Relaxed structures: Cmcm YGe(111) on P-3m1 PtTe2(0001)

3 cells of YGe(111) on 7 of PtTe2(0001), with [11-2] along [1-100]; the film is strained by +2.3% and +0.2% in the plane and −0.2% along its normal. The learned potential PET-MAD placed the film on the substrate, for up to three pairs of terminations. DFT then relaxed up to 6 Å on each side of the interface, with the rest of the substrate held and the rest of the film rigid, and the same atoms of each slab alone.

The interface (30 Ge, 21 Pt, 42 Te and 30 Y atoms), relaxed in r2SCAN+rVV10:
123
Lattice="0 7.0017 0 -14.1485 -3.5008 0 0 0 40.96" pbc="T T F"
Te -12.131 -2.338 6.536
Te -10.11 1.163 6.536
Te -6.068 1.163 6.536
Te -2.026 1.163 6.536
Te -8.089 4.663 6.536
Te -4.047 4.663 6.536
Te -0.004 4.663 6.536
Pt -12.131 -0.005 7.918
Pt -8.088 -0.005 7.918
Pt -4.046 -0.005 7.918
Pt -10.109 3.496 7.918
Pt -6.067 3.496 7.918
Pt -2.025 3.496 7.918
Pt -0.003 6.997 7.918
Te -10.11 -1.171 9.277
Te -6.068 -1.171 9.277
Te -12.132 2.33 9.277
Te -8.089 2.33 9.277
Te -4.047 2.33 9.277
Te -0.004 2.33 9.277
Te -2.026 5.831 9.277
Te -12.127 -2.334 11.926
Te -10.106 1.167 11.926
Te -6.064 1.167 11.926
Te -2.021 1.167 11.926
Te -8.085 4.668 11.926
Te -4.042 4.668 11.926
Te 0 4.668 11.926
Pt -12.127 0 13.289
Pt -8.085 0 13.289
Pt -4.042 0 13.289
Pt 0 0 13.289
Pt -10.106 3.501 13.289
Pt -6.064 3.501 13.289
Pt -2.021 3.501 13.289
Te -10.106 -1.167 14.652
Te -6.064 -1.167 14.652
Te -12.127 2.334 14.652
Te -8.085 2.334 14.652
Te -4.042 2.334 14.652
Te 0 2.334 14.652
Te -2.021 5.835 14.652
Te -1.984 1.215 17.123
Te -12.151 -2.339 17.172
Te -10.078 1.216 17.183
Te -8.012 4.742 17.24
Te -0.021 4.701 17.183
Te -6.062 1.204 17.337
Te -4.13 4.651 17.275
Pt -12.138 -0.002 18.482
Pt -4.013 -0.02 18.545
Pt -10.051 3.532 18.532
Pt -2.014 3.498 18.536
Pt -8.087 0.038 18.632
Pt -0.037 0.027 18.573
Pt -6.1 3.525 18.737
Te -12.113 2.325 19.832
Te -10.126 -1.145 19.859
Te -2.053 5.788 19.915
Te -14.144 -1.092 20.011
Te -3.953 2.238 19.981
Te -8.154 2.337 20.134
Te -5.996 -1.141 20.259
Y -5.601 3.268 22.332
Y -0.724 6.776 22.421
Ge -7.679 -1.594 22.473
Ge -12.204 1.899 22.487
Ge -2.711 1.901 22.46
Y -10.289 -0.313 22.689
Y -4.67 -0.352 23.038
Y -9.363 3.106 23.032
Y -14.112 -0.348 23.07
Ge -2.734 4.392 23.175
Ge -12.134 -2.603 23.252
Ge -7.422 0.857 23.262
Ge -14.033 -2.862 25.147
Ge -4.596 4.145 25.104
Ge -9.283 0.674 25.204
Y -7.284 -1.568 25.327
Y -2.59 1.938 25.319
Y -12.009 1.95 25.346
Y -11.102 -1.636 25.927
Y -6.375 1.868 25.894
Y -1.669 5.357 25.864
Ge -13.817 -0.335 26.041
Ge -4.373 -0.346 26.016
Ge -9.074 3.179 26.034
Ge -6.3 -0.617 27.924
Ge -11.016 2.884 27.924
Ge -1.584 2.884 27.924
Y -13.709 -2.816 28.076
Y -8.992 0.685 28.076
Y -4.276 4.185 28.076
Y -12.793 0.591 28.698
Y -3.36 0.591 28.698
Y -8.076 4.092 28.698
Ge -10.769 -1.607 28.85
Ge -6.052 1.894 28.85
Ge -1.336 5.394 28.85
Ge -12.697 -1.901 30.722
Ge -7.98 1.6 30.722
Ge -3.264 5.101 30.722
Y -5.966 -0.592 30.878
Y -10.683 2.909 30.878
Y -1.25 2.909 30.878
Y -9.767 -0.679 31.477
Y -5.051 2.822 31.477
Y -0.335 6.323 31.477
Ge -12.487 0.609 31.605
Ge -3.055 0.609 31.605
Ge -7.771 4.109 31.605
Y -12.402 -1.929 33.639
Y -7.686 1.572 33.639
Y -2.97 5.073 33.639
Ge -4.928 0.377 33.655
Ge -9.645 3.878 33.655
Ge -0.212 3.878 33.655
Y -11.586 1.535 34.188
Y -2.154 1.535 34.188
Y -6.87 5.036 34.188
Ge -9.631 -0.634 34.445
Ge -4.914 2.867 34.445
Ge -0.198 6.368 34.445

The strained slab of Cmcm YGe(111) alone (30 Ge and 30 Y atoms), relaxed in r2SCAN+rVV10:
60
Lattice="0 7.0017 0 -14.1485 -3.5008 0 0 0 25.6" pbc="T T F"
Ge -7.431 -1.52 6.734
Ge -12.147 1.98 6.734
Ge -2.715 1.98 6.734
Y -10.183 -0.223 7
Y -5.467 3.277 7
Y -0.751 6.778 7
Ge -12.135 -2.551 7.488
Ge -7.419 0.95 7.488
Ge -2.703 4.451 7.488
Y -14.091 -0.261 7.564
Y -4.658 -0.261 7.564
Y -9.374 3.24 7.564
Ge -14.039 -2.81 9.599
Ge -9.323 0.691 9.599
Ge -4.607 4.192 9.599
Y -7.308 -1.506 9.697
Y -12.024 1.995 9.697
Y -2.592 1.995 9.697
Y -11.11 -1.595 10.299
Y -6.394 1.906 10.299
Y -1.678 5.407 10.299
Ge -13.81 -0.283 10.47
Ge -4.378 -0.283 10.47
Ge -9.094 3.218 10.47
Ge -6.296 -0.569 12.34
Ge -11.012 2.932 12.34
Ge -1.579 2.932 12.34
Y -13.704 -2.768 12.491
Y -8.988 0.733 12.491
Y -4.272 4.233 12.491
Y -12.788 0.639 13.114
Y -3.356 0.639 13.114
Y -8.072 4.14 13.114
Ge -10.764 -1.559 13.265
Ge -6.048 1.942 13.265
Ge -1.332 5.442 13.265
Ge -12.692 -1.853 15.137
Ge -7.976 1.648 15.137
Ge -3.26 5.149 15.137
Y -5.962 -0.544 15.293
Y -10.678 2.957 15.293
Y -1.246 2.957 15.293
Y -9.763 -0.631 15.892
Y -5.047 2.87 15.892
Y -0.331 6.371 15.892
Ge -12.483 0.657 16.02
Ge -3.05 0.657 16.02
Ge -7.767 4.157 16.02
Y -12.398 -1.881 18.055
Ge -4.924 0.425 18.07
Y -7.681 1.62 18.055
Ge -9.64 3.926 18.07
Ge -0.208 3.926 18.07
Y -2.965 5.121 18.055
Y -11.582 1.583 18.604
Y -2.149 1.583 18.604
Y -6.865 5.084 18.604
Ge -9.626 -0.586 18.861
Ge -4.91 2.915 18.861
Ge -0.194 6.416 18.861
